Relaxed structures from a DFT study of the (121) twin boundary in MnP-type NiSi

They can include metastable forms and reference structures, such as a clean host or a free molecule. Learned potentials proposed many of the starting structures, and made any amorphous part.

One form of the boundary (64 Ni and 64 Si atoms), relaxed in r2SCAN:
128
Lattice="7.5588 0 0 0.647 8.2404 0 0 0 24.4726" pbc="T T T"
Ni 6.186 1.702 0.332
Ni 6.583 5.77 0.345
Si 0.868 1.453 0.382
Si 3.993 0.939 0.725
Si 2.396 4.418 0.893
Ni 7.801 3.589 1.242
Si 5.566 3.837 1.162
Ni 8.072 7.752 1.314
Ni 2.428 2.313 1.817
Si 4.968 6.38 1.893
Ni 2.697 6.486 1.953
Si 0.532 5.639 2.248
Si 5.901 0.928 2.537
Ni 3.918 4.378 2.595
Si 1.458 0.343 2.767
Ni 3.717 0.268 2.94
Ni 6.125 3.049 3.317
Si 0.784 2.678 3.378
Ni 6.586 7.019 3.374
Si 3.486 2.607 3.846
Si 5.427 5.164 4.099
Si 2.506 5.391 4.149
Ni 7.402 0.711 4.302
Ni 7.736 4.736 4.364
Ni 2.702 7.598 4.775
Si 4.993 7.543 4.949
Ni 5.062 1.46 4.951
Si 8.061 6.895 5.27
Si 1.586 2.968 5.575
Si 6.059 3.494 5.741
Ni 4.092 5.767 5.95
Ni 3.778 3.38 6.1
Ni 1.635 5.118 6.413
Ni 1.246 0.911 6.589
Si 6.58 1.085 6.6
Si 3.539 1.259 6.77
Si 5.819 6.603 7.184
Si 2.669 7.13 7.23
Ni 7.649 3.09 7.361
Ni 7.952 7.267 7.537
Ni 5.456 4.41 7.883
Si 3.184 4.607 8.011
Ni 5.095 0.34 8.227
Si 7.673 5.146 8.284
Si 1.593 1.737 8.643
Ni 3.815 2.509 8.835
Si 6.103 2.325 8.887
Ni 4.199 6.589 8.884
Ni 1.619 3.803 9.52
Ni 2.017 7.85 9.524
Si 7.358 8.1 9.716
Si 3.514 0.435 9.858
Si 5.721 5.204 10.085
Si 2.668 5.736 10.377
Ni 0.146 1.788 10.508
Ni 7.965 5.947 10.456
Ni 5.457 3.098 10.996
Si 3.217 3.254 11.079
Ni 5.722 7.275 11.071
Si 7.666 3.865 11.343
Si 1.652 0.392 11.692
Si 6.092 1.019 11.987
Ni 3.849 1.157 12.003
Ni 4.238 5.224 11.976
Ni 1.623 2.47 12.582
Ni 2.019 6.539 12.568
Si 7.338 6.788 12.618
Si 4.213 7.302 12.961
Si 5.81 3.822 13.129
Si 2.639 4.403 13.398
Ni 0.405 4.652 13.478
Ni 0.133 0.488 13.55
Si 3.238 1.86 14.129
Ni 5.778 5.927 14.054
Ni 5.509 1.755 14.189
Si 7.673 2.601 14.484
Ni 4.288 3.863 14.831
Si 2.305 7.312 14.774
Si 6.747 7.898 15.003
Ni 4.489 7.972 15.176
Ni 1.62 1.221 15.611
Ni 2.081 5.191 15.554
Si 7.421 5.562 15.614
Si 4.72 5.633 16.083
Si 2.779 3.076 16.336
Si 5.7 2.849 16.386
Ni 0.804 7.529 16.539
Ni 0.47 3.504 16.6
Ni 5.504 0.642 17.011
Si 3.213 0.698 17.186
Ni 3.144 6.78 17.188
Si 0.145 1.345 17.507
Si 6.62 5.272 17.812
Si 2.147 4.746 17.977
Ni 4.114 2.474 18.187
Ni 4.427 4.861 18.337
Ni 6.571 3.122 18.649
Si 1.625 7.156 18.837
Ni 6.96 7.329 18.825
Si 4.667 6.981 19.006
Si 2.387 1.637 19.421
Si 5.537 1.11 19.466
Ni 0.557 5.151 19.597
Ni 0.254 0.974 19.774
Ni 2.75 3.83 20.12
Si 5.021 3.633 20.247
Si 0.533 3.094 20.521
Ni 3.111 7.901 20.463
Si 6.613 6.503 20.879
Ni 4.007 1.652 21.12
Ni 4.391 5.732 21.071
Si 2.103 5.916 21.123
Ni 6.189 0.39 21.76
Ni 6.587 4.438 21.757
Si 0.847 0.141 21.953
Si 4.692 7.805 22.094
Si 2.484 3.036 22.321
Si 5.538 2.504 22.613
Ni 0.241 2.293 22.692
Ni 8.06 6.453 22.745
Ni 2.748 5.142 23.232
Ni 2.483 0.965 23.307
Si 4.989 4.986 23.316
Si 0.54 4.375 23.579
Si 6.553 7.849 23.928
Ni 3.968 3.017 24.213
Ni 4.357 7.083 24.24
Si 2.113 7.222 24.224

One form of the boundary (64 Ni and 64 Si atoms), relaxed in r2SCAN:
128
Lattice="7.5588 0 0 0.647 8.2404 0 0 0 24.5803" pbc="T T T"
Ni 6.074 1.479 0.281
Ni 6.478 5.54 0.339
Si 0.758 1.243 0.403
Si 3.876 0.736 0.629
Si 2.319 4.17 0.957
Si 5.443 3.588 1.2
Ni 7.685 3.375 1.275
Ni 7.96 7.544 1.284
Ni 2.307 2.088 1.875
Si 4.865 6.093 1.872
Ni 2.585 6.258 1.925
Si 0.427 5.446 2.243
Si 5.804 0.762 2.486
Ni 3.844 4.171 2.719
Ni 4.194 8.181 2.736
Si 1.296 0.12 2.819
Ni 6.449 6.888 3.335
Si 0.676 2.518 3.444
Ni 6.013 2.871 3.38
Si 3.801 2.073 3.584
Si 5.332 5.122 4.181
Si 2.375 5.326 4.152
Ni 7.231 0.613 4.323
Ni 7.609 4.666 4.401
Ni 2.577 7.46 4.879
Si 4.928 7.729 4.922
Ni 3.735 3.668 5.252
Si 7.852 6.817 5.269
Ni 5.088 1.569 5.365
Si 1.547 3.154 5.548
Si 6.038 3.656 5.928
Ni 4.216 5.907 6.148
Ni 1.693 5.302 6.42
Ni 1.39 1.145 6.646
Si 6.792 1.331 6.673
Si 3.515 1.886 6.843
Si 5.961 6.821 7.189
Si 2.788 7.364 7.246
Ni 7.769 3.337 7.454
Ni 8.085 7.488 7.535
Si 3.298 4.741 7.997
Ni 5.587 4.674 8.024
Ni 5.179 0.638 8.115
Si 7.806 5.399 8.365
Si 1.718 1.97 8.712
Ni 4.313 6.816 8.863
Si 6.19 2.577 8.952
Ni 3.921 2.75 8.984
Ni 2.119 8.081 9.532
Ni 1.731 4.037 9.588
Si 6.781 0.096 9.666
Si 3.661 0.619 9.876
Si 5.852 5.446 10.167
Si 2.792 5.973 10.38
Ni 0.236 2.027 10.546
Ni 0.527 6.195 10.518
Ni 5.567 3.335 11.094
Ni 5.852 7.5 11.108
Si 3.32 3.507 11.174
Si 7.774 4.108 11.42
Si 1.754 0.625 11.708
Si 6.215 1.222 12.011
Ni 3.968 1.376 12.045
Ni 4.356 5.45 12.006
Ni 1.728 2.7 12.629
Ni 2.132 6.761 12.571
Si 7.447 6.998 12.693
Si 4.329 7.505 12.919
Si 5.886 4.07 13.247
Si 2.762 4.652 13.49
Ni 0.245 0.697 13.575
Ni 0.52 4.866 13.565
Ni 5.62 1.982 14.215
Si 3.341 2.148 14.163
Ni 5.899 6.152 14.165
Si 0.22 2.794 14.533
Si 2.402 7.479 14.776
Ni 4.012 0.06 15.026
Ni 4.361 4.069 15.01
Si 6.91 8.12 15.109
Ni 1.757 1.352 15.625
Ni 2.193 5.37 15.67
Si 7.53 5.723 15.735
Si 4.405 6.167 15.874
Si 5.831 2.914 16.442
Si 2.874 3.118 16.471
Ni 0.975 7.628 16.613
Ni 0.597 3.575 16.691
Si 3.278 0.512 17.212
Ni 5.629 0.78 17.169
Ni 4.471 4.573 17.542
Si 0.353 1.423 17.559
Ni 3.118 6.671 17.655
Si 6.658 5.086 17.838
Si 2.168 4.584 18.219
Ni 3.989 2.333 18.439
Ni 6.513 2.939 18.71
Ni 6.816 7.095 18.936
Si 1.414 6.909 18.963
Si 4.691 6.354 19.133
Si 5.418 0.876 19.537
Si 2.245 1.419 19.479
Ni 0.436 4.903 19.744
Ni 0.121 0.752 19.825
Si 4.908 3.5 20.287
Ni 2.619 3.567 20.314
Ni 3.027 7.602 20.405
Si 0.399 2.842 20.656
Si 6.487 6.27 21.003
Ni 3.892 1.424 21.153
Si 2.016 5.664 21.242
Ni 4.285 5.49 21.274
Ni 6.086 0.16 21.823
Ni 6.475 4.203 21.878
Si 1.425 8.144 21.956
Si 4.545 7.621 22.166
Si 2.353 2.795 22.457
Si 5.413 2.267 22.67
Ni 7.679 2.045 22.808
Ni 7.97 6.214 22.836
Ni 2.353 0.74 23.398
Ni 2.639 4.905 23.384
Si 4.885 4.734 23.465
Si 0.432 4.132 23.71
Si 6.452 7.616 23.998
Ni 3.85 2.79 24.296
Ni 4.238 6.864 24.335
Si 1.991 7.018 24.301

One form of the boundary (66 Ni and 66 Si atoms), relaxed in r2SCAN:
132
Lattice="7.5588 0 0 0.647 8.2404 0 0 0 25.1788" pbc="T T T"
Si 3.093 2.879 0.077
Si 1.545 6.335 0.376
Si 4.635 5.783 0.623
Ni 6.527 1.543 0.675
Ni 6.9 5.599 0.719
Ni 1.189 0.221 1.22
Si 3.421 0.003 1.34
Ni 1.582 4.27 1.278
Si 7.205 7.724 1.571
Si 4.975 2.907 1.9
Si 0.567 2.319 2.154
Ni 3.045 6.295 2.216
Ni 2.794 2.127 2.258
Ni 4.962 0.826 2.808
Ni 5.291 5.004 2.761
Si 7.578 4.841 2.876
Si 3.041 4.24 3.2
Si 1.608 7.751 3.448
Ni 6.86 6.936 3.644
Ni 6.522 2.87 3.663
Si 4.578 7.095 3.701
Si 3.339 1.313 4.447
Ni 1.132 1.617 4.44
Ni 1.586 5.697 4.371
Si 6.477 0.769 4.591
Si 4.985 4.124 4.859
Si 0.605 3.762 5.059
Ni 3.108 7.538 5.421
Ni 2.853 3.554 5.454
Ni 5.315 6.176 5.706
Ni 4.973 2.022 5.763
Si 7.59 6.781 5.767
Si 0.23 1.083 6.56
Si 5.087 8.216 6.574
Ni 2.473 1.48 6.774
Si 6.467 4.472 6.82
Si 3.39 5.509 6.754
Ni 1.172 4.968 6.901
Ni 1.432 7.301 7.455
Si 4.064 2.838 7.744
Ni 6.337 2.41 7.863
Ni 6.547 6.59 7.85
Si 1.021 3.039 8.031
Si 3.231 8.118 8.445
Si 6.894 0.298 8.719
Ni 5.095 4.625 8.68
Ni 4.704 0.587 8.781
Ni 2.9 5.926 9.137
Ni 2.571 1.933 9.328
Si 0.642 5.986 9.272
Si 5.066 6.695 9.608
Si 6.656 3.223 9.924
Si 3.555 3.862 10.167
Ni 1.296 3.988 10.228
Ni 1.658 8.058 10.193
Ni 6.362 1.119 10.833
Ni 6.631 5.291 10.809
Si 4.104 1.366 10.928
Si 1.034 1.883 11.127
Si 3.169 6.667 11.386
Si 7.659 7.219 11.647
Ni 5.149 3.295 11.746
Ni 5.395 7.443 11.749
Ni 2.909 4.578 12.349
Ni 2.53 0.493 12.368
Si 0.656 4.752 12.404
Si 5.113 5.361 12.666
Si 6.661 1.905 12.965
Si 3.571 2.457 13.213
Ni 1.306 2.641 13.309
Ni 1.679 6.698 13.265
Ni 7.017 8.019 13.81
Ni 6.623 3.97 13.868
Si 4.785 8.238 13.93
Si 1.001 0.516 14.161
Si 3.231 5.333 14.49
Si 7.639 5.921 14.743
Ni 5.161 1.946 14.806
Ni 5.411 6.114 14.847
Ni 2.914 3.237 15.35
Ni 3.244 7.415 15.397
Si 0.628 3.4 15.465
Si 5.164 4.001 15.789
Si 6.598 0.489 16.038
Ni 1.346 1.305 16.233
Si 3.627 1.145 16.291
Ni 1.683 5.371 16.253
Ni 6.62 2.544 16.961
Ni 7.074 6.623 17.03
Si 4.867 6.928 17.037
Si 1.729 7.472 17.181
Si 3.221 4.116 17.448
Si 7.6 4.478 17.648
Ni 5.097 0.702 18.011
Ni 5.353 4.687 18.043
Ni 2.891 2.064 18.295
Si 0.615 1.46 18.357
Ni 3.233 6.218 18.353
Si 7.976 7.157 19.15
Si 3.119 0.024 19.163
Si 4.816 2.731 19.343
Si 1.739 3.768 19.41
Ni 5.733 6.761 19.363
Ni 7.034 3.273 19.491
Ni 6.774 0.94 20.045
Si 4.142 5.403 20.334
Ni 1.659 1.651 20.44
Ni 1.869 5.83 20.453
Si 7.185 5.201 20.62
Si 4.975 0.122 21.034
Ni 3.111 3.615 21.269
Si 1.311 7.942 21.308
Ni 3.502 7.654 21.37
Ni 5.306 2.314 21.726
Si 7.564 2.254 21.862
Ni 5.635 6.307 21.918
Si 3.14 1.545 22.197
Si 1.55 5.017 22.513
Ni 6.548 0.182 22.782
Ni 6.909 4.253 22.818
Si 4.651 4.378 22.757
Ni 1.575 2.949 23.399
Ni 1.844 7.121 23.423
Si 4.102 6.874 23.518
Si 7.172 6.358 23.717
Si 5.036 1.573 23.976
Si 0.547 1.022 24.237
Ni 2.811 0.797 24.338
Ni 3.056 4.946 24.335
Ni 5.296 3.662 24.938
Si 7.55 3.488 24.993
Ni 5.676 7.747 24.958

The cleaved cell (64 Ni and 64 Si atoms), relaxed in r2SCAN:
128
Lattice="7.5588 0 0 0.647 8.2404 0 0 0 37.4726" pbc="T T F"
Si 1.646 2.856 6.871
Si 5.782 3.193 7.071
Ni 3.669 3.424 7.41
Ni 4.074 5.685 7.386
Si 6.595 1.046 7.65
Ni 1.237 0.853 7.772
Ni 1.633 4.973 7.761
Si 3.469 1.284 7.948
Si 5.848 6.554 8.194
Si 2.613 7.068 8.218
Ni 7.613 3.105 8.499
Ni 7.925 7.262 8.542
Ni 5.09 0.311 9.222
Ni 5.46 4.362 9.156
Si 3.214 4.643 9.274
Si 7.629 5.19 9.386
Si 1.591 1.776 9.754
Si 6.102 2.262 9.97
Ni 3.816 2.503 9.991
Ni 4.227 6.581 10.004
Ni 2.018 7.866 10.566
Ni 1.605 3.84 10.658
Si 7.353 8.077 10.727
Si 3.53 0.407 10.914
Si 5.757 5.252 11.232
Si 2.663 5.796 11.508
Ni 7.698 1.8 11.592
Ni 7.967 5.979 11.584
Ni 5.465 3.123 12.067
Si 3.219 3.295 12.19
Ni 5.734 7.305 12.183
Si 7.666 3.882 12.462
Si 1.65 0.404 12.749
Si 6.097 1.034 13.06
Ni 3.851 1.176 13.056
Ni 4.243 5.254 13.093
Ni 1.632 2.483 13.67
Ni 2.022 6.566 13.679
Si 7.343 6.811 13.732
Si 4.217 7.337 14.058
Si 5.812 3.849 14.217
Si 2.637 4.424 14.501
Ni 0.142 0.507 14.631
Ni 0.407 4.671 14.599
Si 3.252 1.876 15.202
Ni 5.779 5.955 15.158
Ni 5.516 1.777 15.266
Si 7.674 2.614 15.57
Ni 4.294 3.882 15.92
Si 2.312 7.337 15.871
Si 6.756 7.927 16.099
Ni 4.493 8.001 16.271
Ni 1.63 1.249 16.69
Ni 2.086 5.216 16.656
Si 7.423 5.594 16.719
Si 4.722 5.65 17.18
Si 2.789 3.099 17.426
Si 5.704 2.864 17.476
Ni 0.815 7.557 17.633
Ni 0.475 3.524 17.686
Ni 5.506 0.663 18.114
Si 3.212 0.722 18.279
Ni 3.151 6.801 18.283
Si 0.152 1.374 18.59
Si 6.626 5.292 18.911
Si 2.148 4.772 19.07
Ni 4.118 2.496 19.285
Ni 4.43 4.884 19.433
Ni 6.577 3.148 19.744
Si 1.632 7.176 19.932
Ni 6.963 7.344 19.931
Si 4.666 7.006 20.105
Si 2.381 1.652 20.502
Si 5.537 1.131 20.552
Ni 0.566 5.177 20.701
Ni 0.252 0.993 20.856
Ni 2.753 3.853 21.208
Si 5.031 3.662 21.346
Si 0.532 3.116 21.614
Ni 3.111 7.919 21.564
Si 6.615 6.518 21.985
Ni 4 1.679 22.196
Ni 4.394 5.754 22.178
Si 2.114 5.924 22.244
Ni 6.181 0.409 22.829
Ni 6.599 4.465 22.876
Si 0.831 0.16 23.027
Si 4.684 7.823 23.204
Si 2.479 3.082 23.406
Si 5.543 2.53 23.673
Ni 0.247 2.326 23.777
Ni 0.513 6.46 23.856
Ni 2.486 0.995 24.35
Si 4.982 5 24.428
Ni 2.742 5.163 24.394
Si 0.542 4.383 24.733
Si 6.542 7.862 24.989
Ni 3.964 3.045 25.265
Si 2.125 7.288 25.284
Ni 4.362 7.105 25.395
Ni 6.198 1.738 25.841
Si 0.895 1.548 25.93
Ni 6.567 5.769 25.905
Si 3.996 1.008 26.195
Si 2.458 4.398 26.55
Si 5.544 3.786 26.814
Ni 8.054 7.819 26.785
Ni 7.797 3.62 26.883
Ni 2.455 2.352 27.463
Si 4.977 6.206 27.518
Ni 2.717 6.48 27.455
Si 0.516 5.746 27.73
Si 5.87 0.933 28.012
Ni 3.673 0.109 28.23
Si 1.441 0.428 28.174
Ni 3.955 4.302 28.392
Ni 6.541 7.065 28.889
Ni 6.121 2.97 29.021
Si 0.855 2.806 29.141
Si 3.856 2.261 29.293
Si 2.415 5.487 29.612
Ni 7.435 0.824 29.679
Ni 7.785 4.875 29.763
Si 5.566 5.045 29.87
Ni 2.626 7.69 30.099
Ni 5.108 0.8 30.267
Si 4.694 7.115 30.436
Si 0.568 6.984 30.602

The cleaved cell (64 Ni and 64 Si atoms), relaxed in r2SCAN:
128
Lattice="7.5588 0 0 0.647 8.2404 0 0 0 37.4726" pbc="T T F"
Si 2.354 2.922 6.949
Si 3.462 0.704 7.096
Si 6.599 1.175 7.111
Ni 1.257 0.849 7.2
Ni 4.745 2.459 7.239
Ni 1.617 5.037 7.292
Si 5.775 6.396 7.632
Si 2.517 7.019 7.857
Ni 7.703 3.043 7.965
Ni 7.837 7.3 7.983
Ni 5.055 0.248 8.634
Si 3.329 4.662 8.558
Ni 5.495 4.4 8.685
Si 7.614 5.189 8.861
Si 1.604 1.74 9.227
Si 6.057 2.269 9.353
Ni 3.767 2.548 9.492
Ni 4.211 6.598 9.484
Ni 1.637 3.875 10.049
Ni 1.999 7.873 10.085
Si 7.317 8.052 10.155
Si 3.539 0.439 10.38
Si 5.762 5.26 10.732
Ni 7.669 1.785 11.01
Si 2.67 5.776 10.962
Ni 7.981 5.975 11.076
Ni 5.468 3.111 11.511
Si 3.215 3.296 11.631
Ni 5.72 7.316 11.653
Si 7.689 3.857 11.873
Si 1.647 0.417 12.228
Si 6.089 1.044 12.511
Ni 3.845 1.188 12.54
Ni 4.241 5.259 12.555
Ni 1.627 2.491 13.134
Ni 2.023 6.574 13.145
Si 7.344 6.835 13.194
Si 4.206 7.344 13.529
Si 5.81 3.85 13.652
Si 2.634 4.43 13.949
Ni 0.405 4.675 14.013
Ni 0.136 0.523 14.086
Ni 5.781 5.959 14.603
Ni 5.512 1.787 14.724
Si 3.249 1.881 14.673
Si 7.668 2.633 15.022
Si 2.308 7.351 15.335
Ni 4.293 3.893 15.366
Si 6.753 7.936 15.556
Ni 4.494 8.009 15.736
Ni 2.081 5.224 16.101
Ni 1.618 1.262 16.152
Si 7.422 5.594 16.156
Si 4.726 5.661 16.628
Si 5.699 2.874 16.927
Si 2.784 3.113 16.874
Ni 0.469 3.534 17.138
Ni 0.808 7.558 17.094
Ni 5.5 0.67 17.573
Si 3.203 0.734 17.737
Ni 3.151 6.806 17.735
Si 0.142 1.38 18.049
Si 6.628 5.304 18.356
Si 2.15 4.777 18.522
Ni 4.115 2.509 18.731
Ni 4.433 4.89 18.879
Ni 6.572 3.158 19.193
Si 1.624 7.179 19.381
Ni 6.959 7.353 19.387
Si 4.667 7.007 19.557
Si 5.532 1.143 20.004
Si 2.382 1.66 19.957
Ni 0.562 5.183 20.151
Ni 0.25 1.002 20.317
Ni 2.753 3.859 20.662
Si 5.028 3.669 20.797
Ni 3.106 7.92 21
Si 0.536 3.126 21.056
Si 6.609 6.519 21.437
Ni 4.39 5.757 21.635
Ni 3.995 1.684 21.654
Si 2.112 5.928 21.694
Ni 6.179 0.412 22.277
Ni 6.595 4.463 22.323
Si 0.836 0.154 22.485
Si 4.676 7.836 22.64
Si 2.476 3.082 22.866
Si 5.542 2.53 23.129
Ni 0.244 2.32 23.205
Ni 0.508 6.448 23.298
Ni 2.474 1.003 23.835
Ni 2.74 5.158 23.85
Si 4.984 4.985 23.882
Si 0.536 4.37 24.196
Si 6.532 7.858 24.431
Ni 3.979 3.045 24.732
Si 2.105 7.286 24.731
Ni 4.352 7.09 24.797
Ni 6.186 1.741 25.295
Si 0.856 1.548 25.372
Ni 6.558 5.771 25.359
Si 4.006 0.972 25.668
Si 2.476 4.412 26.019
Si 5.561 3.796 26.29
Ni 8.025 7.837 26.251
Ni 7.813 3.638 26.37
Ni 2.454 2.327 26.786
Ni 2.726 6.514 26.88
Si 4.966 6.285 26.953
Si 0.519 5.785 27.161
Si 5.858 1.013 27.486
Si 1.413 0.428 27.662
Ni 3.671 0.189 27.772
Ni 3.991 4.257 27.873
Ni 6.527 7.146 28.399
Ni 6.244 3.042 28.502
Si 0.921 2.792 28.744
Si 3.189 2.241 28.922
Si 2.39 5.531 28.988
Ni 7.393 0.805 29.187
Ni 7.827 4.931 29.184
Si 5.65 5.181 29.171
Ni 2.689 7.713 29.59
Ni 4.995 1.193 29.676
Si 4.85 7.405 30.031
Si 0.641 6.974 30.119
Si 4.813 3.304 30.454
Ni 3.95 5.413 30.524
